Relaxed structures: amorphous SiO2/HfO2 with an oxide layer of 75% Ba and 25% Al

Each slab has the added oxide between SiO2 below and HfO2 above. Learned potentials melted, quenched and relaxed it. DFT then relaxed only its middle, for up to 12 steps.

A slab (Al2Ba6Hf24O105Si24), relaxed in r2SCAN:
161
Lattice="10.5 0 0 0 10.5 0 0 0 30" pbc="T T F"
O 5.676 0.878 5.333
O 5.989 3.707 5.465
O 4.788 8.552 5.549
O 7.83 5.786 5.741
O 5.156 6.067 6.096
Si 5.959 2.256 6.216
Si 6.423 5.077 6.242
O -0.001 6.681 6.188
O 2.629 6.923 6.228
Si 5.198 10.013 6.152
Si 4.192 7.309 6.455
O 2.158 2.069 6.61
O 1.403 4.589 6.605
Si 8.938 6.659 6.596
O 8.448 8.192 6.589
O 8.978 0.225 6.824
O 7.445 2.252 6.839
O 3.774 10.405 6.822
Si 1.363 6.176 6.928
O 10.113 2.678 7.131
O 6.44 9.789 7.174
O 4.737 2.256 7.316
Si 1.163 3.161 7.291
Si 3.377 1.341 7.405
Si 8.837 1.728 7.436
Si 8.029 9.513 7.381
O 6.666 4.734 7.836
O 8.926 6.031 8.106
O 4.245 7.67 8.053
O 1.363 6.406 8.556
O 6.693 7.176 8.677
O 1.645 3.34 8.847
Si 7.486 5.762 8.79
O 2.813 1.052 8.903
O 8.643 1.626 9.044
O 8.263 9.516 8.992
Si 5.213 7.354 9.293
O 10.483 10.398 9.848
Si 8.914 0.241 9.894
Si 2.041 2.085 9.979
Si 1.121 6.911 10.077
O 7.896 5.214 10.247
O 4.678 6.08 10.155
O 1.607 8.447 10.249
O 5.268 8.623 10.317
O 10.08 6.761 10.619
Ba 5.366 0.988 10.726
O 0.622 2.247 10.804
O 3.281 2.849 10.784
Si 1.109 9.861 10.882
O 2.135 6.049 11.016
O 2.267 0.461 11.102
O 8.225 0.476 11.338
Si 9.133 5.591 11.274
Si 3.679 6.093 11.467
O 10.209 4.466 11.617
Si 5.273 8.46 11.98
Si 0.299 3.07 12.138
Si 3.301 3.326 12.342
O 4.074 7.403 12.322
O 0.389 9.607 12.305
O 3.922 4.806 12.409
O 6.724 7.888 12.387
O 4.952 9.886 12.558
O 8.317 5.822 12.652
O 1.769 3.239 12.929
Al 8.46 1.151 12.999
O 4.319 2.294 13.058
O 9.711 2.395 13.087
Si 7.75 7.16 13.436
O 6.945 1.914 13.46
O 9.138 7.991 13.493
Si 10.123 9.229 13.7
Ba 2.834 0.154 13.905
O 9.164 10.48 14.122
Si 5.532 2.107 14.324
O 0.844 8.944 14.69
O 7.094 6.795 14.821
O 5.08 0.77 15.038
O 5.509 3.526 15.065
Ba 7.92 4.246 15.251
O 3.274 7.202 15.829
Al 1.879 8.222 16.006
Ba 5.579 8.864 16.065
O 2.659 9.8 16.376
Ba 3.727 4.927 16.629
Ba 9.372 0.227 17.045
O 7.837 2.478 17.023
O 0.592 7.653 17.015
O 3.898 1.852 17.631
O 7.583 8.961 17.608
Hf 2.921 0.166 18.121
O 1.177 1.127 18.466
O 4.739 9.626 18.761
Hf 7.618 2.867 18.907
O 5.779 4.195 18.882
O 2.456 6.368 18.891
O 9.181 6.618 18.894
Hf 0.614 7.522 18.938
O 9.181 4.031 19.021
O 5.755 7.037 19.062
O 2.147 8.929 19.107
O 2.489 3.641 19.182
Hf 7.694 7.913 19.22
Hf 4.389 2.736 19.325
O 8.701 1.258 19.351
Hf 3.863 7.793 19.535
O 9.734 8.991 19.599
O 6.038 1.622 19.826
O 3.389 1.096 20.218
Hf 1.48 1.969 20.228
Hf 9.229 5.229 20.547
Hf 2.302 5.109 20.586
Hf 5.372 10.395 20.572
Hf 5.871 5.361 20.653
O 0.563 6.266 20.658
Hf 9.181 10.495 20.68
O 7.25 9.415 20.759
O 4.011 6.279 20.902
O 7.557 6.458 20.868
O 7.448 3.884 21.042
O 0.622 3.668 21.091
O 4.09 3.77 21.129
O 0.41 0.693 21.174
O 4.12 8.92 21.161
O 2.219 4.965 22.749
O 5.716 4.968 22.749
O 9.21 4.969 22.75
O 2.218 10.215 22.75
O 5.717 10.219 22.751
O 9.21 10.22 22.751
O 2.222 2.439 22.941
O 5.722 2.442 22.947
O 9.222 2.444 22.947
O 2.223 7.69 22.942
O 5.723 7.692 22.947
O 9.221 7.694 22.947
Hf 0.472 3.556 23.233
Hf 3.972 3.557 23.234
Hf 7.471 3.559 23.236
Hf 0.473 8.806 23.234
Hf 3.973 8.806 23.235
Hf 7.471 8.809 23.238
Hf 2.222 0.97 24.334
Hf 5.722 0.971 24.337
Hf 9.221 0.973 24.336
Hf 2.223 6.219 24.332
Hf 5.722 6.219 24.335
Hf 9.221 6.222 24.335
O 0.469 4.927 24.702
O 3.972 4.926 24.705
O 7.467 4.929 24.708
O 0.469 10.177 24.703
O 3.973 10.177 24.706
O 7.467 10.18 24.711
O 0.475 2.118 24.76
O 3.97 2.118 24.761
O 7.473 2.121 24.762
O 0.474 7.367 24.759
O 3.971 7.368 24.761
O 7.473 7.371 24.763

A slab (Al2Ba6Hf24O105Si24), relaxed in r2SCAN:
161
Lattice="10.5 0 0 0 10.5 0 0 0 29" pbc="T T F"
O 1.223 1.496 5.147
O 0.797 4.043 5.14
O 8.543 4.627 5.116
O 10.306 6.548 5.138
O 3.434 2.932 5.432
O 5.775 4.204 5.377
O 0.224 9.252 5.476
Si 10.056 5 5.621
Si 1.808 2.898 5.756
Si 1.114 0.074 5.929
Si 7.151 4.893 5.94
O 6.842 6.506 5.972
O 2.092 7.518 5.968
Si 0.482 7.724 6.02
O 2.669 10.062 5.982
Si 4.738 3.371 6.334
O 4.549 8.046 6.278
Si 3.081 8.616 6.616
Si 5.918 7.465 6.909
O 5.706 2.26 7.105
O 0.391 0.531 7.297
O 10.038 4.964 7.252
O 1.788 3.089 7.394
O 7.397 4.171 7.387
O 6.677 8.809 7.391
O 8.363 1.619 7.482
O 4.088 4.281 7.531
O 0.072 7.45 7.596
Si 7.131 2.637 7.872
Si 9.507 0.617 8.104
O 5.611 6.534 8.202
O 2.691 8.867 8.181
O 8.942 9.605 8.209
Si 2.647 4.184 8.266
O 1.87 5.605 8.256
Si 0.286 5.98 8.276
Si 7.537 9.067 8.737
O 6.801 2.846 9.422
Si 3.53 9.323 9.54
O 4.401 0.232 9.597
O 9.579 0.957 9.667
O 2.734 3.576 9.74
Si 5.806 7.086 9.667
O 7.343 7.722 9.688
O 6.928 10.227 9.689
O 4.697 8.23 9.822
O 0.016 6.009 9.897
O 5.422 5.822 10.54
Si 5.698 0.196 10.641
O 0.893 1.895 10.905
O 2.62 9.338 10.876
Si 7.098 2.81 10.996
Si 9.798 1.694 11.117
Si 2.11 2.954 11.125
O 8.706 2.931 11.166
Si 0.472 5.568 11.441
O 6.327 1.463 11.453
Ba 0.057 9.148 11.638
O 1.157 4.167 11.692
O 5.272 9.841 11.943
O 6.35 3.871 11.973
Si 5.621 5.315 12.039
O 3.227 2.404 12.056
O 9.537 5.575 12.182
O 1.619 6.553 12.155
Al 3.65 9.307 12.34
O 9.474 0.787 12.378
O 6.79 6.308 12.587
O 4.158 5.199 12.75
O 3.927 7.689 12.811
Si 8.393 6.391 13.002
O 8.818 7.92 12.982
Si 3.042 6.398 13.101
O 3.203 10.143 13.773
Ba 4.525 1.936 14.04
O 0.664 9.521 14.108
Ba 6.679 8.758 14.221
O 8.349 5.833 14.51
O 2.619 6.34 14.655
Si 1.977 10.11 14.861
Ba 9.587 0.948 15.203
O 1.738 1.109 15.402
O 5.559 6.548 15.365
Ba 10.496 7.301 15.376
O 5.506 3.757 15.779
Hf 6.922 5.125 15.786
O 2.269 8.931 16.043
O 5.004 9.025 15.957
Hf 3.884 7.343 16.13
O 8.635 9.032 16.072
O 8.418 3.67 16.196
O 5.444 1.148 16.493
Ba 2.039 3.797 16.919
Al 5.512 2.729 17.209
O 3.324 5.891 17.412
O 7.365 5.723 17.624
Hf 5.353 9.954 17.642
O 0.069 0.055 17.824
O 7.42 0.283 17.817
O 10.427 5.217 17.782
O 0.199 8.008 17.775
O 3.386 0.206 17.931
Hf 8.797 9.222 18.039
Hf 8.722 4.168 18.087
O 4.111 2.948 18.23
O 3.878 8.229 18.155
Hf 1.884 9.25 18.183
O 6.786 3.056 18.4
O 6.702 8.424 18.422
O 1.624 2.466 19.026
O 9.149 2.523 19.136
Hf 3.448 6.524 19.343
Hf 0.146 6.592 19.318
Hf 0.148 1.244 19.445
Hf 7.316 1.415 19.41
Hf 3.403 1.534 19.377
Hf 7.138 6.745 19.403
O 8.928 7.778 19.503
O 1.84 7.837 19.612
O 5.392 0.534 19.698
O 5.332 5.833 19.84
O 1.815 0.023 19.914
O 8.872 0.061 19.922
O 8.752 5.316 19.878
O 1.86 5.353 19.874
O 0.087 1.338 21.532
O 3.594 1.334 21.527
O 7.099 1.335 21.527
O 0.097 6.59 21.541
O 3.603 6.589 21.533
O 7.098 6.587 21.536
O 0.095 4.064 21.73
O 3.598 4.061 21.718
O 7.097 4.06 21.727
O 0.093 9.309 21.733
O 3.594 9.309 21.726
O 7.097 9.307 21.729
Hf 1.848 5.18 22.017
Hf 5.348 5.178 22.015
Hf 8.845 5.179 22.023
Hf 1.844 10.426 22.016
Hf 5.346 10.423 22.01
Hf 8.844 10.427 22.017
Hf 0.094 2.591 23.117
Hf 3.596 2.591 23.109
Hf 7.095 2.587 23.113
Hf 0.095 7.843 23.127
Hf 3.596 7.84 23.12
Hf 7.095 7.839 23.123
O 1.843 1.299 23.484
O 5.346 1.295 23.479
O 8.841 1.296 23.49
O 1.849 3.74 23.539
O 5.343 3.737 23.54
O 8.843 3.738 23.547
O 1.854 6.548 23.491
O 5.347 6.545 23.492
O 8.845 6.547 23.498
O 1.845 8.991 23.547
O 5.345 8.989 23.543
O 8.843 8.99 23.551

A slab (Al2Ba6Hf24O105Si24), relaxed in r2SCAN:
161
Lattice="10.5 0 0 0 10.5 0 0 0 29" pbc="T T F"
O 4.267 8.167 5.022
O 5.078 5.465 5.076
O 4.216 2.88 5.151
O 3.462 0.288 5.265
O 1.594 2.156 5.545
O 9.48 2.924 5.463
O 6.843 3.628 5.515
Si 5.203 6.975 5.702
O 1.657 8.867 5.661
Si 3.172 1.799 5.822
Si 5.261 3.991 5.776
O 6.788 7.422 5.804
Si 3.259 9.254 5.773
O 10.28 0.239 5.898
O 8.656 5.58 5.985
O 9.494 8.159 6.034
Si 0.085 1.847 6.094
Si 8.335 3.964 6.089
Si 0.212 9.227 6.385
Si 8.275 7.118 6.466
O 4.516 6.729 7.141
O 3.715 9.208 7.343
O 3.427 1.845 7.433
O 4.916 3.97 7.388
O 0.013 2.103 7.695
O 8.313 3.641 7.67
O 0.502 9.185 8.003
O 8.092 7.309 8.086
Si 3.869 7.798 8.141
Si 4.4 2.756 8.361
Si 9.313 2.744 8.564
O 2.362 7.375 8.569
O 5.733 1.923 8.756
O 8.329 1.568 9.167
Si 1.323 8.425 9.21
O 6.144 5.684 9.297
Si 7.523 6.525 9.397
O 3.549 3.464 9.516
O 4.771 7.911 9.479
O 10.123 3.521 9.708
Si 6.896 1.94 9.886
O 8.838 5.78 9.945
O 0.241 7.618 10.135
O 2.134 9.42 10.182
Si 5.226 6.602 10.384
O 3.138 1.297 10.725
O 7.186 3.321 10.694
O 3.706 5.932 10.717
O 6.968 7.445 10.678
Ba 8.906 9.8 10.944
O 0.409 0.698 10.984
O 6.653 0.797 11.008
Si 3.111 2.888 10.96
Si 9.893 6.493 10.959
Si 1.913 0.261 11.13
Si 0.112 3.674 11.23
O 1.627 3.229 11.509
O 0.269 5.287 11.575
O 4.137 3.606 12.023
O 5.604 6.045 11.992
O 9.094 7.28 12.1
O 9.455 3.018 12.181
Si 7.841 3.45 12.206
Si 4.101 5.283 12.183
Al 7.368 6.604 12.456
O 2.304 0.019 12.707
Si 6.608 0.816 12.698
O 7.857 4.927 12.759
O 5.067 0.462 13.017
O 6.994 2.384 13.108
O 7.767 10.366 13.203
O 3.321 5.591 13.514
O 3.757 8.573 13.512
Si 3.714 10.168 13.527
Ba 1.377 7.261 14.028
O 6.949 7.267 13.991
O 3.56 0.345 15.008
O 9.433 7.517 15.072
Ba 3.667 3.332 15.22
Si 7.857 7.308 15.342
Ba 4.645 7.654 15.597
Ba 9.412 10.037 15.728
Ba 9.705 4.378 15.792
O 1.534 5.383 15.994
O 7.62 5.847 16.092
O 7.136 8.59 16.122
Al 2.342 0.183 16.225
O 1.575 9.08 16.244
O 1.4 1.701 16.269
O 4.729 5.272 16.303
O 5.824 2.937 16.945
Hf 6.274 4.945 17.344
O 5.673 0.005 17.943
O 2.961 0.22 17.913
O 8.218 0.223 17.937
O 8.112 3.494 17.871
Hf 1.945 5.413 17.881
O 8.686 7.775 17.928
O 2.947 3.519 17.992
O 3.146 7.193 18.002
O 0.418 0.074 18.129
O 5.958 7.024 18.067
Hf 6.742 1.735 18.221
Hf 6.922 8.819 18.219
Hf 1.437 1.973 18.331
O 0.38 3.956 18.267
Hf 1.518 8.749 18.389
O 0.628 6.824 18.519
O 5.382 4.96 19.238
Hf 4.237 0.044 19.497
Hf 9.232 3.57 19.508
Hf 4.489 6.944 19.501
Hf 9.474 0.122 19.582
O 5.238 1.915 19.57
Hf 9.431 7.256 19.598
O 10.438 1.917 19.715
Hf 4.039 3.551 19.69
O 5.256 8.794 19.68
O 0.051 8.913 19.856
O 2.753 9.026 19.944
O 2.721 1.837 19.977
O 7.956 1.903 19.957
O 2.929 5.37 19.956
O 8.563 5.411 19.97
O 8.002 8.944 20.009
O 1.031 0.136 21.596
O 6.281 0.133 21.597
O 1.031 3.634 21.598
O 6.278 3.636 21.598
O 1.031 7.136 21.595
O 6.281 7.131 21.595
O 3.558 0.136 21.797
O 8.811 0.132 21.796
O 3.558 3.638 21.796
O 8.809 3.63 21.797
O 3.559 7.136 21.794
O 8.809 7.133 21.794
Hf 2.448 1.886 22.081
Hf 7.698 1.881 22.082
Hf 2.447 5.387 22.081
Hf 7.698 5.382 22.081
Hf 2.448 8.885 22.081
Hf 7.699 8.884 22.081
Hf 5.034 0.134 23.183
Hf 10.287 0.131 23.184
Hf 5.033 3.635 23.184
Hf 10.284 3.63 23.183
Hf 5.036 7.134 23.183
Hf 10.284 7.131 23.182
O 1.082 1.883 23.554
O 3.888 1.887 23.609
O 6.329 1.883 23.553
O 9.141 1.881 23.608
O 1.082 5.385 23.555
O 3.891 5.388 23.608
O 6.332 5.386 23.555
O 9.142 5.382 23.606
O 1.082 8.883 23.554
O 3.89 8.884 23.608
O 6.331 8.886 23.552
O 9.141 8.882 23.608

A slab (Al2Ba6Hf24O105Si24), relaxed in r2SCAN:
161
Lattice="10.5 0 0 0 10.5 0 0 0 30" pbc="T T F"
O 6.141 0.869 5.499
O 4.824 8.987 5.62
O 6.362 3.542 5.726
O 5.346 5.989 5.677
O 8.602 1.873 5.786
O 3.577 0.885 6.119
Si 7.016 2.098 6.126
Si 4.957 0.007 6.227
O 10.083 3.88 6.249
O 0.947 1.643 6.26
O 9.335 6.486 6.31
Si 5.143 7.518 6.287
O 1.465 5.712 6.353
Si 9.977 2.309 6.595
Si 5.979 4.816 6.655
Si 10.425 5.354 6.805
O 6.708 7.78 6.767
Si 2.174 0.802 6.94
O 1.809 9.721 6.912
Si 7.979 6.825 7.185
O 3.753 7.246 7.15
O 7.331 5.355 7.375
Si 2.366 6.455 7.504
O 6.782 2.084 7.739
O 5.356 10.391 7.825
O 5.014 4.557 7.936
O 1.222 7.476 8.049
O 9.706 1.882 8.141
Si 1.21 9.049 8.259
O 10.347 5.186 8.421
O 2.41 1.189 8.536
O 8.545 7.534 8.505
O 10.334 9.829 8.534
Si 6.513 0.741 8.596
O 2.702 5.34 8.631
O 7.905 10.429 8.614
Si 9.359 0.531 8.976
Si 4.13 4.897 9.252
O 2.39 9.261 9.39
Si 2.433 0.289 9.912
Si 10.044 5.056 10.028
O 6.271 1.288 10.08
O 4 3.515 10.11
Si 8.705 7.7 10.124
O 4.775 6.006 10.249
O 9.006 6.187 10.546
O 9.351 0.711 10.567
O 9.405 3.661 10.559
O 3.698 0.871 10.708
O 9.903 8.661 10.67
O 0.949 5.296 10.814
O 7.351 8.264 10.837
O 1.257 0.199 11.036
Si 3.907 2.394 11.26
Si 10.241 10.114 11.389
Si 6.567 1.441 11.652
Si 4.475 6.623 11.732
O 4.919 8.221 11.765
O 2.884 6.618 11.982
Si 6.445 8.739 12.085
O 7.883 2.199 12.175
O 5.257 2.281 12.188
O 2.68 2.711 12.22
Si 9.151 3.332 12.173
Si 1.398 5.943 12.229
O 6.503 10.391 12.242
O 0.021 2.513 12.68
O 0.549 7.108 12.858
O 5.205 5.885 12.96
O 10.114 10.025 12.95
O 9.011 4.57 13.111
Si 1.444 3.057 13.238
O 1.567 4.707 13.319
Ba 2.054 9.061 13.425
O 6.874 8.145 13.532
Al 6.098 6.697 14.297
Ba 8.152 0.215 14.438
O 1.846 2.475 14.666
Ba 4.162 3.899 14.929
Ba 9.771 6.344 14.915
O 7.158 5.586 15.053
O 7.753 2.473 15.356
O 4.821 7.258 15.401
O 1.856 7.902 15.519
Al 7.457 4.078 15.957
Ba 10.332 2.145 16.311
O 9.524 10.018 16.345
Hf 3.236 7.135 16.548
O 2.56 5.194 16.619
O 9.024 4.405 16.832
O 5.906 4.068 16.9
Ba 5.823 9.677 17.595
O 3.487 8.532 18.034
O 7.893 8.226 18.067
Hf 9.326 9.642 18.229
O 7.838 0.594 18.373
O 3.818 0.707 18.409
O 4.099 6.109 18.42
O 0.679 8.689 18.441
O 0.56 0.725 18.468
O 0.486 6.063 18.456
Hf 2.248 4.898 18.608
O 0.804 3.49 18.79
Hf 5.62 4.683 18.763
Hf 9.403 4.772 18.76
O 7.487 5.571 18.764
Hf 2.222 9.946 18.892
O 3.682 3.599 19.174
O 6.062 2.949 19.641
O 9.032 3.043 19.732
O 5.79 8.371 19.815
Hf 7.554 7.318 19.899
Hf 7.553 1.617 20.016
Hf 4.229 1.829 19.979
Hf 0.342 1.921 20.039
Hf 0.505 7.411 20.047
Hf 4.081 7.4 20.045
O 9.266 8.444 20.174
O 2.29 5.966 20.404
O 2.361 8.618 20.397
O 5.794 0.622 20.528
O 2.263 0.958 20.467
O 5.643 5.911 20.522
O 9.384 5.933 20.498
O 9.354 0.651 20.556
O 7.548 7.125 22.149
O 0.547 1.876 22.157
O 4.041 1.878 22.155
O 7.549 1.875 22.154
O 0.546 7.125 22.152
O 4.041 7.127 22.152
O 0.551 4.597 22.348
O 4.048 4.601 22.346
O 7.551 4.599 22.341
O 0.55 9.849 22.346
O 4.049 9.853 22.346
O 7.55 9.85 22.347
Hf 2.299 0.47 22.639
Hf 5.8 0.467 22.638
Hf 9.301 0.467 22.639
Hf 2.299 5.718 22.638
Hf 5.801 5.717 22.633
Hf 9.301 5.716 22.634
Hf 0.55 3.132 23.741
Hf 4.049 3.135 23.738
Hf 7.551 3.133 23.734
Hf 0.549 8.38 23.736
Hf 4.048 8.384 23.736
Hf 7.55 8.38 23.735
O 2.298 1.842 24.111
O 5.798 1.843 24.106
O 9.3 1.84 24.109
O 2.297 7.092 24.107
O 5.799 7.091 24.101
O 9.299 7.088 24.104
O 2.302 4.284 24.168
O 5.802 4.283 24.161
O 9.298 4.282 24.163
O 2.3 9.533 24.165
O 5.799 9.531 24.164
O 9.3 9.53 24.166

A slab (Al2Ba6Hf24O105Si24), relaxed in r2SCAN:
161
Lattice="10.5 0 0 0 10.5 0 0 0 29" pbc="T T F"
O 1.266 4.502 5.067
O 9.204 5.132 5.244
O 0.423 7.21 5.176
O 2.024 1.841 5.393
O 6.231 4.824 5.432
O 7.524 7.031 5.501
O 1.295 9.807 5.46
Si 0.225 5.643 5.632
O 9.134 9.117 5.615
O 6.347 9.361 5.582
O 3.734 3.728 5.776
Si 7.704 5.474 5.839
Si 2.143 3.384 5.896
Si 0.193 8.676 5.9
O 3.873 10.435 5.984
Si 2.305 0.413 6.126
Si 7.675 8.526 6.062
Si 4.957 4.532 6.46
Si 5.14 9.681 6.657
O 4.251 5.845 7.099
O 0.579 5.734 7.225
O 1.551 3.405 7.438
O 7.866 5.01 7.387
O 4.654 8.32 7.396
O 0.396 8.59 7.492
O 2.048 0.667 7.71
O 5.615 3.677 7.677
O 7.579 8.41 7.688
O 5.914 10.472 7.859
O 7.849 2.363 8.126
Si 7.139 3.821 8.206
Si 4.088 7.032 8.186
O 10.072 1.103 8.311
Si 1.022 4.642 8.35
O 2.556 7.418 8.537
O 10.078 3.902 8.708
Si 7.001 9.549 8.682
Si 1.189 8.236 8.84
Si 0.992 0.632 8.908
Si 9.339 2.449 8.908
O 2.086 4.942 9.486
O 4.728 6.669 9.588
O 1.317 9.687 9.588
O 7.947 10.38 9.75
O 7.08 4.226 9.775
O 0.25 7.307 9.786
O 6.43 8.636 9.928
O 1.474 1.752 9.965
Ba 4.141 1.015 10.167
O 9.469 2.384 10.522
O 8.733 5.916 10.865
O 3.768 3.259 10.967
Si 2.649 4.386 10.953
Si 7.583 9.245 10.983
Si 0.48 2.353 11.175
Si 7.398 5.051 11.155
Si 4.677 6.63 11.228
Si 9.847 7.076 11.153
O 8.915 8.429 11.321
O 1.227 3.755 11.57
O 3.356 5.725 11.627
O 6.104 5.955 11.578
O 4.591 8.05 11.999
O 0.425 1.109 12.175
O 6.776 9.626 12.306
O 7.525 4.059 12.411
O 0.312 6.768 12.374
O 4.369 0.175 12.457
Si 5.21 9.361 12.853
O 9.432 2.774 13.395
Si 10.494 1.577 13.703
Ba 4.964 2.87 13.722
Si 8.422 3.987 13.838
Al 0.329 6.083 14.027
O 9.178 5.403 14.051
O 1.41 2.126 14.222
O 5.22 9.045 14.425
O 10.004 0.3 14.517
Ba 2.044 9.721 14.925
O 7.324 3.675 14.968
O 1.239 4.94 15.064
O 0.766 7.372 15.164
O 5.724 1.452 15.601
O 3.381 3.071 15.807
O 7.757 10.064 15.893
Hf 1.209 3.034 16.046
Ba 8.448 7.496 15.994
O 9.64 2.841 16.127
Hf 5.829 9.972 16.218
Hf 9.446 0.556 16.547
Al 1.257 6.107 16.519
O 3.739 0.035 16.642
O 1.004 1.085 16.758
Hf 4.385 1.93 16.99
Hf 7.851 3.466 17.099
O 7.579 5.379 17.268
O 10.178 6.137 17.258
O 5.9 8.405 17.541
O 1.652 4.264 17.606
O 9.744 9.395 17.612
O 2.402 6.824 17.666
O 8.522 1.502 18.046
O 5.962 3.079 17.972
Ba 5.108 5.874 17.99
O 5.757 0.467 18.22
O 3.611 2.418 18.943
O 8.877 3.866 18.914
Ba 1.982 10.444 18.851
Hf 9.445 5.778 18.964
O 8.114 7.205 19.337
Hf 5.56 9.195 19.421
Hf 2.076 3.691 19.471
Hf 9.202 8.932 19.515
O 0.366 7.757 19.636
O 3.943 7.959 19.612
Hf 5.571 1.834 19.732
O 0.689 2.384 19.714
Hf 2.232 6.946 19.669
Hf 9.22 2.014 19.863
O 0.657 5.233 20.041
O 3.466 5.226 19.998
O 10.312 0.048 20.106
O 4.27 0.113 20.147
O 7.378 9.896 20.085
O 7.313 2.157 20.436
O 2.116 3.711 21.709
O 5.62 3.703 21.712
O 9.116 3.706 21.709
O 2.111 8.957 21.708
O 5.618 8.954 21.714
O 9.108 8.957 21.712
O 2.117 0.981 21.91
O 5.617 0.978 21.917
O 9.115 0.982 21.912
O 2.115 6.234 21.894
O 5.614 6.228 21.902
O 9.112 6.231 21.898
Hf 0.363 5.116 22.186
Hf 3.862 5.114 22.192
Hf 7.364 5.112 22.192
Hf 0.364 10.367 22.198
Hf 3.864 10.367 22.204
Hf 7.365 10.364 22.205
Hf 5.618 2.449 23.299
Hf 2.117 2.453 23.294
Hf 9.118 2.452 23.296
Hf 2.113 7.697 23.288
Hf 5.615 7.695 23.292
Hf 9.113 7.696 23.291
O 0.368 1.301 23.725
O 3.866 1.301 23.731
O 7.368 1.299 23.733
O 0.366 3.742 23.66
O 3.864 3.741 23.664
O 7.368 3.74 23.667
O 0.364 6.546 23.714
O 3.861 6.545 23.718
O 7.363 6.543 23.719
O 0.359 8.986 23.663
O 3.859 8.985 23.666
O 7.362 8.984 23.672

A slab (Al2Ba6Hf24O105Si24), relaxed in r2SCAN:
161
Lattice="10.5 0 0 0 10.5 0 0 0 30" pbc="T T F"
O 4.432 2.27 5.468
O 1.666 3.479 5.585
O 6.175 0.134 5.753
O 9.395 3.806 5.812
O 7.003 2.709 5.886
O 8.606 9.774 6.137
Si 5.783 1.675 6.195
Si 3.135 2.977 6.201
O 7.207 5.324 6.428
O 6.801 7.912 6.41
Si 0.353 3.848 6.536
Si 7.929 3.869 6.538
O 0.163 8.031 6.46
Si 7.053 9.508 6.579
O 0.58 0.2 6.693
O 3.737 4.37 6.766
O 2.503 6.864 6.913
Si 10.016 9.482 6.876
O 2.725 1.775 7.206
O 0.433 5.36 7.153
Si 6.63 6.561 7.315
Si 0.928 6.899 7.366
Si 3.577 5.791 7.512
O 5.041 6.431 7.603
Si 1.262 1.297 7.696
O 0.365 2.667 7.683
O 5.627 1.62 7.829
O 8.175 3.65 8.125
O 6.676 9.743 8.152
O 9.646 9.429 8.444
O 7.392 6.573 8.759
Si 6.426 0.661 8.887
O 2.892 5.455 8.943
O 0.65 7.372 8.921
O 1.536 0.612 9.125
O 7.923 1.244 9.15
Si 8.345 2.759 9.41
Si 10.279 8.534 9.631
O 9.858 2.874 9.93
O 9.367 5.37 10.141
Si 8.233 6.511 10.133
O 5.885 0.484 10.412
O 9.03 7.896 10.442
O 7.327 3.371 10.551
Si 2.658 5.375 10.573
Si 1.271 0.374 10.717
O 0.655 9.319 10.727
Si 10.167 4.159 10.849
O 1.194 4.619 10.973
O 2.533 6.973 11.074
O 2.818 0.41 11.241
O 3.76 4.6 11.392
O 7.306 6.253 11.414
O 0.383 1.208 11.703
Si 6.229 0.464 12.004
Si 7.697 3.24 12.113
O 4.814 7.929 12.086
O 9.305 3.655 12.231
Si 3.255 7.613 12.375
O 7.216 1.713 12.52
O 6.847 9.539 12.553
Si 3.229 0.183 12.781
O 4.827 0.621 12.786
Si 7.57 5.942 12.992
O 2.733 9.075 12.975
O 6.97 4.335 13.108
Si 5.867 8.382 13.243
O 2.937 6.495 13.515
Ba 10.486 8.277 13.511
Ba 4.08 3.776 13.608
O 8.992 6.068 13.655
O 6.58 7.001 13.718
O 2.623 1.111 13.93
Ba 0.211 1.984 14.042
O 5.192 8.962 14.574
O 10.193 10.279 14.89
Si 2.69 6.445 15.173
O 2.166 4.898 15.437
O 1.649 7.588 15.544
O 4.208 6.493 15.747
Al 5.163 7.941 16.03
Ba 8.777 4.694 16.233
Ba 8.077 10.268 16.178
Ba 2.15 10.096 16.275
O 6.819 7.846 16.524
O 7.627 2.389 16.896
O 0.312 2.871 16.939
O 4.254 8.753 17.28
Hf 1.752 4.239 17.361
O 9.202 8.41 17.584
O 3.269 3.056 17.791
O 0.057 5.676 17.869
O 7.862 5.553 18.338
Hf 7.316 7.458 18.399
O 1.527 0.752 18.527
O 2.572 5.863 18.493
O 1.805 8.589 18.572
O 8.876 0.665 18.699
O 5.398 1.155 18.681
Hf 0.069 7.53 18.665
Hf 7.268 2.206 18.763
O 5.419 6.678 18.809
Hf 3.609 7.643 18.788
Hf 0.011 2.036 18.87
Al 4.185 2.535 19.234
O 5.842 3.564 19.25
O 1.106 3.635 19.388
O 8.859 3.314 19.529
O 6.889 9.138 19.623
O 8.849 7.465 19.82
Hf 8.922 5.297 20.075
O 3.766 9.145 20.148
Hf 1.836 10.178 20.144
Hf 5.336 5.215 20.23
Hf 5.37 10.405 20.237
Hf 2.1 5.037 20.328
O 0.128 9.098 20.296
Hf 8.776 9.883 20.27
O 3.714 3.859 20.414
O 3.678 1.202 20.588
O 0.294 6.12 20.623
O 7.19 0.975 20.718
O 0.212 1.122 20.727
O 3.655 6.448 20.737
O 7.134 5.927 20.812
O 1.922 5.126 22.358
O 5.421 5.129 22.357
O 8.931 5.128 22.358
O 1.923 10.376 22.358
O 5.424 10.38 22.357
O 8.931 10.376 22.358
O 1.922 2.405 22.554
O 5.419 2.407 22.55
O 8.92 2.405 22.555
O 1.919 7.654 22.557
O 5.419 7.656 22.554
O 8.916 7.654 22.556
Hf 0.171 1.291 22.841
Hf 3.67 1.293 22.841
Hf 7.169 1.295 22.842
Hf 0.168 6.542 22.844
Hf 3.668 6.544 22.843
Hf 7.167 6.543 22.844
Hf 1.922 3.878 23.943
Hf 5.42 3.879 23.941
Hf 8.923 3.878 23.942
Hf 1.92 9.129 23.943
Hf 5.42 9.129 23.942
Hf 8.92 9.128 23.943
O 0.172 5.173 24.318
O 3.67 5.174 24.316
O 7.171 5.172 24.313
O 0.172 10.422 24.316
O 3.67 10.424 24.314
O 7.172 10.423 24.312
O 0.172 2.732 24.365
O 3.672 2.732 24.367
O 7.168 2.733 24.367
O 0.167 7.982 24.368
O 3.67 7.984 24.368
O 7.166 7.982 24.37
